Relaxed point defects in ReTa5Si2 (P-4m2)

Each is one defect in a periodic cell, named by the atoms that it adds and removes. Nearby atoms may have rearranged, and its site needn't be the most stable one. Unless it was free, the lattice is the bulk crystal's, which may come from another functional.

One interstitial O atom (ORe8Si16Ta40), relaxed in r2SCAN with the lattice free:
65
Lattice="-0.0122 -0.0122 10.1266 10.1027 0.0128 5.0512 0.0128 10.1027 5.0512" pbc="T T T"
Ta 2.496 3.778 3.842
Ta 2.334 1.184 4.086
Re 5.023 0.044 5.049
Re 5.041 5.041 5.038
Re 0.011 5.051 5.061
Ta 3.784 2.525 6.281
Ta 6.33 2.534 6.33
Ta 8.842 2.529 6.303
Si 2.524 5.04 6.343
Si 7.59 5.06 6.349
Ta 1.263 7.533 6.299
Ta 3.801 7.539 6.275
Si 2.498 9.917 6.278
Si 7.567 0.016 6.361
Ta 1.248 2.533 6.361
Ta 5.063 5.071 7.561
Si 5.084 2.529 8.714
Si 0.008 2.524 8.829
Si 10.022 2.547 8.839
Ta 2.515 3.8 8.811
Ta 2.528 6.33 8.834
Ta 7.598 6.33 8.846
Si 5.057 7.582 8.797
Ta 2.545 8.828 8.83
Ta 7.569 8.85 8.845
Ta 2.523 1.264 8.891
Ta 7.571 1.269 8.866
Ta 7.583 3.8 8.854
Re 0.007 0.007 10.134
Re 5.004 0.025 10.123
Re -0.003 5.037 10.111
Re 5.081 5.074 10.091
Ta 3.864 2.714 11.086
Ta 1.27 2.552 11.33
Si 7.569 0.004 11.426
Ta 6.323 2.516 11.393
Ta 8.821 2.532 11.389
Si 2.513 5.129 11.384
Si 7.581 5.062 11.413
Ta 1.26 7.568 11.369
Ta 3.792 7.58 11.357
Ta 6.319 7.592 11.364
Ta 8.839 7.597 11.36
Si 2.532 10.067 11.509
O 2.822 2.214 12.649
Ta 0.007 5.029 12.649
Ta 5.058 5.068 12.63
Ta 10.094 5.069 12.637
Ta 5.065 10.099 12.637
Ta 10.096 10.106 12.645
Ta 7.611 1.26 13.948
Si 5.234 2.563 13.945
Ta 7.618 3.797 13.924
Ta 2.532 6.309 13.92
Ta 7.566 6.324 13.914
Si 0.001 7.56 13.874
Si 5.044 7.583 13.862
Si 10.101 7.583 13.861
Ta 2.527 8.82 13.893
Ta 7.571 8.844 13.91
Re 10.09 10.083 15.183
Ta 6.313 7.594 16.429
Ta 8.834 7.566 16.429
Ta 5.059 10.092 17.7
Ta 10.092 10.101 17.713
